Relaxed structures: Fm-3m MgO(100) on F-43m HfPdSn(100)

9 cells of MgO(100) on 4 of HfPdSn(100), with [01-1] along [01-1]; the film is strained by +0.4% and +0.4% in the plane and +0.0% along its normal. The learned potential PET-MAD placed the film on the substrate, for up to three pairs of terminations. DFT then relaxed up to 6 Å on each side of the interface, with the rest of the substrate held and the rest of the film rigid, and the same atoms of each slab alone.

The interface (28 Hf, 81 Mg, 81 O, 28 Pd and 28 Sn atoms), relaxed in r2SCAN+rVV10:
246
Lattice="0 8.911 0 -8.911 0 0 0 0 53.76" pbc="T T F"
Pd -2.224 4.452 6.652
Pd -6.68 8.907 6.652
Sn -2.226 2.048 7.798
Sn -6.682 2.405 7.796
Sn -6.682 6.503 7.798
Sn -2.226 6.86 7.796
Hf -4.443 0.002 8.023
Hf -0.012 0.003 8.021
Hf -8.899 4.457 8.023
Hf -4.468 4.459 8.021
Pd -8.91 2.229 9.539
Pd -4.455 2.228 9.54
Pd -4.454 6.684 9.539
Pd 0 6.684 9.54
Sn -8.909 0 11.104
Sn -4.458 0.001 11.106
Hf -6.682 2.232 11.086
Hf -2.227 2.225 11.086
Sn -4.453 4.456 11.104
Sn -0.002 4.456 11.106
Hf -6.682 6.68 11.086
Hf -2.227 6.688 11.086
Pd -6.683 0 12.662
Pd -2.228 0 12.662
Pd -6.683 4.455 12.662
Pd -2.228 4.455 12.662
Hf -4.455 0 14.237
Hf 0 0 14.237
Sn -6.683 2.228 14.237
Sn -2.228 2.228 14.237
Hf -4.455 4.455 14.237
Hf 0 4.455 14.237
Sn -6.683 6.683 14.237
Sn -2.228 6.683 14.237
Pd -4.455 2.228 15.813
Pd 0 2.228 15.813
Pd -4.455 6.683 15.813
Pd 0 6.683 15.813
Sn -4.455 0 17.388
Sn 0 0 17.388
Hf -6.683 2.228 17.388
Hf -2.228 2.228 17.388
Sn -4.455 4.455 17.388
Sn 0 4.455 17.388
Hf -6.683 6.683 17.388
Hf -2.228 6.683 17.388
Pd -6.683 0 18.963
Pd -2.228 0 18.963
Pd -6.683 4.455 18.963
Pd -2.228 4.455 18.963
Hf -4.455 0 20.538
Hf 0 0 20.538
Sn -6.683 2.228 20.538
Sn -2.228 2.228 20.538
Hf -4.455 4.455 20.538
Hf 0 4.455 20.538
Sn -6.683 6.683 20.538
Sn -2.228 6.683 20.538
Pd -4.455 2.228 22.114
Pd 0 2.228 22.114
Pd -4.455 6.683 22.114
Pd 0 6.683 22.114
Sn -8.896 0.003 23.69
Hf -6.683 2.215 23.711
Hf -2.23 2.221 23.675
Sn -8.902 4.452 23.665
Sn -4.462 4.455 23.663
Hf -6.683 6.689 23.712
Hf -2.223 6.682 23.676
Sn -4.467 8.905 23.69
Pd -2.224 4.449 25.192
Pd -6.685 4.45 25.239
Pd -2.225 8.905 25.198
Pd -6.681 8.904 25.286
Hf -4.474 4.364 26.74
Hf -0.007 0.045 26.819
Sn -2.466 2.191 26.85
Hf -8.889 4.52 26.753
Sn -1.982 6.703 26.844
Hf -4.439 8.836 26.813
Sn -6.606 2.209 27.037
Sn -6.754 6.684 27.034
Pd -0.208 2.392 28.188
Pd -4.24 6.479 28.172
Mg -2.251 1.349 30.288
O -3.74 5.787 30.342
Mg -8.162 7.256 30.336
Mg -2.208 7.282 30.273
O -3.744 8.769 30.254
O -0.72 8.779 30.257
Mg -8.091 1.32 30.436
Mg -5.211 1.376 30.358
O -0.722 2.839 30.368
O -3.717 2.854 30.372
Mg -8.13 4.317 30.438
Mg -5.235 4.307 30.433
Mg -2.232 4.312 30.364
O -0.741 5.769 30.351
Mg -5.29 7.309 30.439
O -6.688 8.773 30.415
O -6.671 2.839 30.47
O -6.699 5.785 30.46
O -2.224 1.333 32.434
O -2.236 7.291 32.426
Mg -0.749 8.763 32.448
O -8.181 1.336 32.494
O -5.184 1.335 32.483
Mg -6.675 2.827 32.509
Mg -3.71 2.826 32.464
Mg -0.746 2.822 32.484
O -8.183 4.306 32.511
O -5.187 4.322 32.509
O -2.229 4.315 32.466
Mg -6.696 5.798 32.505
Mg -3.713 5.804 32.478
Mg -0.749 5.801 32.459
O -8.187 7.289 32.476
O -5.191 7.29 32.49
Mg -6.688 8.769 32.493
Mg -3.71 8.772 32.451
Mg -8.175 1.337 34.579
Mg -5.192 1.339 34.574
Mg -2.23 1.337 34.569
O -6.683 2.823 34.583
O -3.707 2.824 34.572
O -0.751 2.822 34.575
Mg -8.176 4.312 34.58
Mg -5.193 4.313 34.579
Mg -2.229 4.313 34.572
O -6.687 5.801 34.582
O -3.708 5.802 34.574
O -0.752 5.801 34.571
Mg -8.179 7.284 34.573
Mg -5.196 7.285 34.578
Mg -2.228 7.285 34.569
O -6.685 8.767 34.578
O -3.708 8.767 34.569
O -0.751 8.766 34.568
O -8.17 1.34 36.671
O -5.199 1.34 36.671
O -2.229 1.34 36.671
Mg -6.685 2.826 36.671
Mg -3.714 2.826 36.671
Mg -0.744 2.826 36.671
O -8.17 4.311 36.671
O -5.199 4.311 36.671
O -2.229 4.311 36.671
Mg -6.685 5.796 36.671
Mg -3.714 5.796 36.671
Mg -0.744 5.796 36.671
O -8.17 7.281 36.671
O -5.199 7.281 36.671
O -2.229 7.281 36.671
Mg -6.685 8.766 36.671
Mg -3.714 8.766 36.671
Mg -0.744 8.766 36.671
Mg -8.17 1.34 38.764
Mg -5.199 1.34 38.764
Mg -2.229 1.34 38.764
O -6.685 2.826 38.764
O -3.714 2.826 38.764
O -0.744 2.826 38.764
Mg -8.17 4.311 38.764
Mg -5.199 4.311 38.764
Mg -2.229 4.311 38.764
O -6.685 5.796 38.764
O -3.714 5.796 38.764
O -0.744 5.796 38.764
Mg -8.17 7.281 38.764
Mg -5.199 7.281 38.764
Mg -2.229 7.281 38.764
O -6.685 8.766 38.764
O -3.714 8.766 38.764
O -0.744 8.766 38.764
O -8.17 1.34 40.857
O -5.199 1.34 40.857
O -2.229 1.34 40.857
Mg -6.685 2.826 40.857
Mg -3.714 2.826 40.857
Mg -0.744 2.826 40.857
O -8.17 4.311 40.857
O -5.199 4.311 40.857
O -2.229 4.311 40.857
Mg -6.685 5.796 40.857
Mg -3.714 5.796 40.857
Mg -0.744 5.796 40.857
O -8.17 7.281 40.857
O -5.199 7.281 40.857
O -2.229 7.281 40.857
Mg -6.685 8.766 40.857
Mg -3.714 8.766 40.857
Mg -0.744 8.766 40.857
O -6.686 2.825 42.936
O -3.716 2.825 42.936
O -0.746 2.825 42.936
O -6.686 5.795 42.936
O -3.716 5.795 42.936
O -0.746 5.795 42.936
O -6.686 8.766 42.936
O -3.716 8.766 42.936
O -0.746 8.766 42.936
Mg -8.172 1.34 42.953
Mg -5.202 1.34 42.953
Mg -2.231 1.34 42.953
Mg -8.172 4.31 42.953
Mg -5.202 4.31 42.953
Mg -2.231 4.31 42.953
Mg -8.172 7.281 42.953
Mg -5.202 7.281 42.953
Mg -2.231 7.281 42.953
O -8.172 1.34 45.025
O -5.202 1.34 45.025
O -2.232 1.34 45.025
Mg -6.687 2.825 45.044
Mg -3.717 2.825 45.044
Mg -0.746 2.825 45.044
O -8.172 4.31 45.025
O -5.202 4.31 45.025
O -2.232 4.31 45.025
Mg -6.687 5.796 45.044
Mg -3.717 5.796 45.044
Mg -0.746 5.796 45.044
O -8.172 7.28 45.025
O -5.202 7.28 45.025
O -2.232 7.28 45.025
Mg -6.687 8.766 45.044
Mg -3.717 8.766 45.044
Mg -0.746 8.766 45.044
Mg -8.172 1.34 47.127
Mg -5.202 1.34 47.127
Mg -2.232 1.34 47.127
O -6.687 2.825 47.145
O -3.716 2.825 47.145
O -0.746 2.825 47.145
Mg -8.172 4.31 47.127
Mg -5.202 4.31 47.127
Mg -2.232 4.31 47.127
O -6.687 5.796 47.145
O -3.716 5.796 47.145
O -0.746 5.796 47.145
Mg -8.172 7.281 47.127
Mg -5.202 7.281 47.127
Mg -2.232 7.281 47.127
O -6.687 8.766 47.145
O -3.716 8.766 47.145
O -0.746 8.766 47.145

The strained slab of Fm-3m MgO(100) alone (81 Mg and 81 O atoms), relaxed in r2SCAN+rVV10:
162
Lattice="0 8.911 0 -8.911 0 0 0 0 30.24" pbc="T T F"
O -6.678 2.812 6.714
O -3.708 2.812 6.714
O -0.737 2.812 6.714
O -6.678 5.783 6.714
O -3.708 5.783 6.714
O -0.737 5.783 6.714
O -6.678 8.753 6.714
O -3.708 8.753 6.714
O -0.737 8.753 6.714
Mg -8.163 1.327 6.756
Mg -5.193 1.327 6.756
Mg -2.222 1.327 6.756
Mg -8.163 4.298 6.756
Mg -5.193 4.298 6.756
Mg -2.222 4.298 6.756
Mg -8.163 7.268 6.756
Mg -5.193 7.268 6.756
Mg -2.222 7.268 6.756
O -8.163 1.327 8.838
O -5.192 1.327 8.838
O -2.222 1.327 8.838
Mg -6.678 2.812 8.83
Mg -3.707 2.812 8.83
Mg -0.737 2.812 8.83
O -8.163 4.298 8.838
O -5.192 4.298 8.838
O -2.222 4.298 8.838
Mg -6.678 5.783 8.83
Mg -3.707 5.783 8.83
Mg -0.737 5.783 8.83
O -8.163 7.268 8.838
O -5.192 7.268 8.838
O -2.222 7.268 8.838
Mg -6.678 8.753 8.83
Mg -3.707 8.753 8.83
Mg -0.737 8.753 8.83
Mg -8.163 1.327 10.931
Mg -5.192 1.327 10.931
Mg -2.222 1.327 10.931
O -6.678 2.812 10.931
O -3.707 2.812 10.931
O -0.737 2.812 10.931
Mg -8.163 4.298 10.931
Mg -5.192 4.298 10.931
Mg -2.222 4.298 10.931
O -6.678 5.783 10.931
O -3.707 5.783 10.931
O -0.737 5.783 10.931
Mg -8.163 7.268 10.931
Mg -5.192 7.268 10.931
Mg -2.222 7.268 10.931
O -6.678 8.753 10.931
O -3.707 8.753 10.931
O -0.737 8.753 10.931
O -8.162 1.327 13.027
O -5.192 1.327 13.027
O -2.222 1.327 13.027
Mg -6.677 2.812 13.027
Mg -3.707 2.812 13.027
Mg -0.737 2.812 13.027
O -8.162 4.298 13.027
O -5.192 4.298 13.027
O -2.222 4.298 13.027
Mg -6.677 5.783 13.027
Mg -3.707 5.783 13.027
Mg -0.737 5.783 13.027
O -8.162 7.268 13.027
O -5.192 7.268 13.027
O -2.222 7.268 13.027
Mg -6.677 8.753 13.027
Mg -3.707 8.753 13.027
Mg -0.737 8.753 13.027
Mg -8.162 1.327 15.12
Mg -5.192 1.327 15.12
Mg -2.222 1.327 15.12
O -6.677 2.812 15.12
O -3.707 2.812 15.12
O -0.737 2.812 15.12
Mg -8.162 4.298 15.12
Mg -5.192 4.298 15.12
Mg -2.222 4.298 15.12
O -6.677 5.783 15.12
O -3.707 5.783 15.12
O -0.737 5.783 15.12
Mg -8.162 7.268 15.12
Mg -5.192 7.268 15.12
Mg -2.222 7.268 15.12
O -6.677 8.753 15.12
O -3.707 8.753 15.12
O -0.737 8.753 15.12
O -8.162 1.327 17.213
O -5.192 1.327 17.213
O -2.222 1.327 17.213
Mg -6.677 2.812 17.213
Mg -3.707 2.812 17.213
Mg -0.737 2.812 17.213
O -8.162 4.298 17.213
O -5.192 4.298 17.213
O -2.222 4.298 17.213
Mg -6.677 5.783 17.213
Mg -3.707 5.783 17.213
Mg -0.737 5.783 17.213
O -8.162 7.268 17.213
O -5.192 7.268 17.213
O -2.222 7.268 17.213
Mg -6.677 8.753 17.213
Mg -3.707 8.753 17.213
Mg -0.737 8.753 17.213
Mg -8.165 1.327 19.309
Mg -5.194 1.327 19.309
Mg -2.224 1.327 19.309
O -6.679 2.812 19.292
O -3.709 2.812 19.292
O -0.739 2.812 19.292
Mg -8.165 4.297 19.309
Mg -5.194 4.297 19.309
Mg -2.224 4.297 19.309
O -6.679 5.782 19.292
O -3.709 5.782 19.292
O -0.739 5.782 19.292
Mg -8.165 7.268 19.309
Mg -5.194 7.268 19.309
Mg -2.224 7.268 19.309
O -6.679 8.753 19.292
O -3.709 8.753 19.292
O -0.739 8.753 19.292
O -8.165 1.327 21.381
O -5.195 1.327 21.381
O -2.225 1.327 21.381
Mg -6.68 2.812 21.399
Mg -3.709 2.812 21.399
Mg -0.739 2.812 21.399
O -8.165 4.297 21.381
O -5.195 4.297 21.381
O -2.225 4.297 21.381
Mg -6.68 5.783 21.399
Mg -3.709 5.783 21.399
Mg -0.739 5.783 21.399
O -8.165 7.267 21.381
O -5.195 7.267 21.381
O -2.225 7.267 21.381
Mg -6.68 8.753 21.399
Mg -3.709 8.753 21.399
Mg -0.739 8.753 21.399
Mg -8.165 1.327 23.483
Mg -5.195 1.327 23.483
Mg -2.224 1.327 23.483
O -6.679 2.812 23.501
O -3.709 2.812 23.501
O -0.739 2.812 23.501
Mg -8.165 4.297 23.483
Mg -5.195 4.297 23.483
Mg -2.224 4.297 23.483
O -6.679 5.782 23.501
O -3.709 5.782 23.501
O -0.739 5.782 23.501
Mg -8.165 7.268 23.483
Mg -5.195 7.268 23.483
Mg -2.224 7.268 23.483
O -6.679 8.753 23.501
O -3.709 8.753 23.501
O -0.739 8.753 23.501
